Relaxed surfaces of PtSb31In32 (Cm)

Miller indices refer to the conventional cell with roughly a = 30.4 Å, b = 9.2 Å, c = 15.9 Å, beta = 100.1°. A slab's termination, or an adsorbate's site, needn't be the most stable one. Unless it was free, the lattice is the bulk crystal's, which may come from another functional.

A (511) slab with H added as an adsorbate (1 H, 64 In, 2 Pt and 62 Sb atoms), relaxed in r2SCAN with the first 64 atoms held:
129
Lattice="18.5114 0 0 9.211 26.1756 0 0 0 21.5024" pbc="T T F"
Sb 16.215 3.471 5.833
Sb 11.587 10.048 5.805
Sb 16.235 10.029 5.837
Sb 11.557 23.098 5.845
Sb 16.197 23.107 5.849
Sb 2.345 3.469 5.855
Sb 6.986 3.461 5.865
Sb 11.599 3.466 5.852
Sb 20.866 10.012 5.857
Sb 6.995 10.073 5.868
Sb 6.937 16.489 5.889
Sb 16.18 16.555 5.851
Sb 20.799 16.566 5.85
Sb 20.828 23.09 5.867
Sb 25.44 23.082 5.871
Sb 11.454 16.396 5.969
In 4.662 2.085 6.64
In 9.301 2.07 6.649
In 13.911 2.075 6.628
In 18.528 2.088 6.613
In 18.542 8.632 6.635
In 9.299 8.658 6.645
In 13.894 8.663 6.591
In 18.495 15.163 6.645
In 13.879 21.722 6.632
In 18.503 21.715 6.646
In 4.686 8.666 6.685
In 13.876 15.173 6.671
In 23.097 15.179 6.664
In 9.254 21.704 6.651
In 23.131 21.703 6.685
In 9.13 15.124 7.017
Sb 13.904 6.455 8.33
In 11.435 11.434 8.336
In 2.335 4.811 8.393
In 6.982 4.813 8.398
In 11.603 4.808 8.394
In 16.209 4.807 8.377
Sb 4.658 6.439 8.41
Sb 9.289 6.448 8.395
Sb 18.529 6.44 8.391
In 16.183 11.337 8.382
In 20.861 11.339 8.394
In 7.111 11.468 8.381
Sb 4.681 12.978 8.397
Pt 9.289 12.974 8.431
Sb 13.849 12.971 8.396
Sb 18.53 12.981 8.407
In 6.93 17.883 8.392
In 11.575 17.889 8.402
In 16.201 17.899 8.386
In 20.832 17.884 8.395
Sb 9.252 19.517 8.407
Sb 13.883 19.531 8.388
Sb 18.518 19.527 8.403
In 11.552 24.446 8.379
In 16.198 24.449 8.385
In 20.842 24.408 8.413
In 25.424 24.409 8.412
Sb 9.221 26.072 8.372
Sb 13.874 26.074 8.396
Sb 18.532 26.071 8.428
Sb 23.132 26.071 8.404
Sb 23.138 19.523 8.461
Sb 6.989 9.717 10.65
Sb 11.605 9.691 10.611
In 9.25 14.524 10.591
Sb 2.342 3.15 10.704
Sb 6.974 3.152 10.712
Sb 11.604 3.152 10.71
Sb 16.222 3.152 10.692
Sb 16.218 9.682 10.691
Sb 20.847 9.69 10.707
Sb 6.932 16.194 10.677
Sb 11.577 16.21 10.695
Sb 16.218 16.234 10.7
Sb 20.854 16.259 10.72
Sb 25.329 22.684 10.736
Sb 11.533 22.774 10.692
Sb 16.166 22.788 10.702
Sb 20.822 22.78 10.722
In 4.658 1.478 10.803
In 9.288 1.482 10.825
In 13.914 1.471 10.812
In 18.535 1.473 10.781
In 4.665 8.042 10.789
In 9.294 8.034 10.803
In 13.91 8.001 10.752
In 18.534 8.011 10.8
In 23.124 14.54 10.808
In 13.904 14.551 10.807
In 18.534 14.57 10.825
In 9.205 21.115 10.803
In 13.858 21.11 10.794
In 18.494 21.145 10.796
In 22.994 20.926 10.986
In 11.608 11.82 12.424
In 20.979 18.541 12.375
In 2.351 5.314 12.491
In 6.978 5.313 12.497
In 11.599 5.311 12.497
In 16.228 5.302 12.491
In 6.948 11.844 12.464
In 16.214 11.83 12.494
In 20.845 11.835 12.514
In 11.588 18.362 12.498
In 16.294 18.387 12.501
In 11.544 24.931 12.485
In 16.178 24.938 12.505
In 20.794 24.94 12.506
In 25.421 24.882 12.47
In 7.072 18.22 12.593
Sb 9.289 13.257 13.139
Pt 23.329 19.35 13.096
Sb 4.644 0.132 13.32
Sb 9.274 0.142 13.345
Sb 13.918 0.119 13.32
Sb 18.513 0.115 13.29
Sb 4.667 6.705 13.311
Sb 9.288 6.695 13.322
Sb 13.915 6.698 13.296
Sb 18.541 6.679 13.323
Sb 13.897 13.198 13.321
Sb 18.526 13.207 13.332
Sb 23.158 13.212 13.336
Sb 13.931 19.738 13.298
Sb 9.29 19.782 13.335
Sb 18.606 19.806 13.322
H 23.988 18.567 14.361

A (511) slab (64 In, 2 Pt and 62 Sb atoms), relaxed in r2SCAN with the first 64 atoms held:
128
Lattice="18.5114 0 0 9.211 26.1756 0 0 0 21.5024" pbc="T T F"
Sb 16.215 3.471 5.833
Sb 11.587 10.048 5.805
Sb 16.235 10.029 5.837
Sb 11.557 23.098 5.845
Sb 16.197 23.107 5.849
Sb 2.345 3.469 5.855
Sb 6.986 3.461 5.865
Sb 11.599 3.466 5.852
Sb 20.866 10.012 5.857
Sb 6.995 10.073 5.868
Sb 6.937 16.489 5.889
Sb 16.18 16.555 5.851
Sb 20.799 16.566 5.85
Sb 20.828 23.09 5.867
Sb 25.44 23.082 5.871
Sb 11.454 16.396 5.969
In 4.662 2.085 6.64
In 9.301 2.07 6.649
In 13.911 2.075 6.628
In 18.528 2.088 6.613
In 18.542 8.632 6.635
In 9.299 8.658 6.645
In 13.894 8.663 6.591
In 18.495 15.163 6.645
In 13.879 21.722 6.632
In 18.503 21.715 6.646
In 4.686 8.666 6.685
In 13.876 15.173 6.671
In 23.097 15.179 6.664
In 9.254 21.704 6.651
In 23.131 21.703 6.685
In 9.13 15.124 7.017
Sb 13.904 6.455 8.33
In 11.435 11.434 8.336
In 2.335 4.811 8.393
In 6.982 4.813 8.398
In 11.603 4.808 8.394
In 16.209 4.807 8.377
Sb 4.658 6.439 8.41
Sb 9.289 6.448 8.395
Sb 18.529 6.44 8.391
In 16.183 11.337 8.382
In 20.861 11.339 8.394
In 7.111 11.468 8.381
Sb 4.681 12.978 8.397
Pt 9.289 12.974 8.431
Sb 13.849 12.971 8.396
Sb 18.53 12.981 8.407
In 6.93 17.883 8.392
In 11.575 17.889 8.402
In 16.201 17.899 8.386
In 20.832 17.884 8.395
Sb 9.252 19.517 8.407
Sb 13.883 19.531 8.388
Sb 18.518 19.527 8.403
In 11.552 24.446 8.379
In 16.198 24.449 8.385
In 20.842 24.408 8.413
In 25.424 24.409 8.412
Sb 9.221 26.072 8.372
Sb 13.874 26.074 8.396
Sb 18.532 26.071 8.428
Sb 23.132 26.071 8.404
Sb 23.138 19.523 8.461
In 9.195 14.57 10.538
Sb 11.616 9.685 10.608
Sb 2.349 3.15 10.703
Sb 6.976 3.151 10.711
Sb 11.606 3.155 10.712
Sb 16.229 3.152 10.692
Sb 6.991 9.72 10.654
Sb 16.217 9.677 10.691
Sb 20.849 9.69 10.708
Sb 11.554 16.218 10.696
Sb 16.195 16.228 10.692
Sb 6.92 16.286 10.734
Sb 20.822 16.255 10.722
Sb 11.564 22.788 10.694
Sb 16.163 22.792 10.699
In 4.662 1.476 10.804
In 9.292 1.486 10.826
In 13.917 1.48 10.809
In 18.543 1.477 10.781
In 4.67 8.045 10.791
In 9.3 8.041 10.802
In 13.912 7.991 10.764
In 18.535 8.013 10.802
In 13.877 14.554 10.8
In 18.513 14.562 10.82
In 23.14 14.584 10.789
In 9.269 21.104 10.807
In 13.865 21.094 10.804
In 18.46 21.116 10.805
In 23.094 21.109 10.822
Sb 20.786 22.782 10.763
Sb 25.439 22.755 10.761
In 11.586 11.836 12.398
In 6.953 11.868 12.447
In 6.949 18.524 12.435
In 20.815 18.538 12.375
In 2.355 5.311 12.494
In 6.984 5.313 12.499
In 11.606 5.311 12.506
In 16.233 5.294 12.502
In 16.198 11.829 12.491
In 20.842 11.848 12.5
In 11.558 18.355 12.5
In 16.193 18.367 12.498
In 11.558 24.932 12.5
In 16.181 24.933 12.511
In 25.443 24.942 12.517
In 20.806 24.958 12.535
Pt 23.127 19.59 12.916
Sb 9.282 13.298 13.1
Sb 4.657 0.138 13.327
Sb 9.274 0.146 13.349
Sb 13.92 0.149 13.336
Sb 18.549 0.15 13.31
Sb 4.671 6.7 13.311
Sb 9.293 6.695 13.321
Sb 13.924 6.685 13.309
Sb 18.546 6.676 13.323
Sb 13.88 13.2 13.31
Sb 18.513 13.204 13.326
Sb 23.154 13.232 13.308
Sb 9.299 19.818 13.346
Sb 13.879 19.75 13.321
Sb 18.473 19.804 13.336
